Relaxed surfaces of Se7La4In2 (P21/m)

Miller indices refer to the conventional cell with roughly a = 7.8 Å, b = 4.3 Å, c = 24.0 Å, beta = 93.9°. A slab's termination, or an adsorbate's site, needn't be the most stable one. Unless it was free, the lattice is the bulk crystal's, which may come from another functional.

A (001) slab (4 In, 8 La and 14 Se atoms), relaxed in r2SCAN+rVV10:
26
Lattice="4.3924 0 0 0 7.9028 0 0 0 36.2983" pbc="T T F"
Se 1.098 1.548 7.796
Se 3.294 5.642 7.844
La 3.294 2.987 9.016
La 1.098 6.917 9.186
Se 3.294 0.482 11.039
Se 1.098 4.195 10.964
La 1.098 1.776 12.726
In 3.294 5.613 12.835
Se 3.294 2.905 14.414
Se 1.098 7.379 14.677
In 1.098 4.634 16.342
La 3.294 0.627 16.359
Se 1.098 1.772 18.111
Se 3.294 6.131 18.188
La 1.098 7.276 19.939
In 3.294 3.269 19.956
Se 3.294 0.524 21.622
Se 1.098 4.998 21.884
In 1.098 2.289 23.464
La 3.294 6.127 23.573
Se 3.294 3.708 25.334
Se 1.098 7.421 25.26
La 3.294 0.986 27.112
La 1.098 4.915 27.282
Se 1.098 2.261 28.455
Se 3.294 6.355 28.503
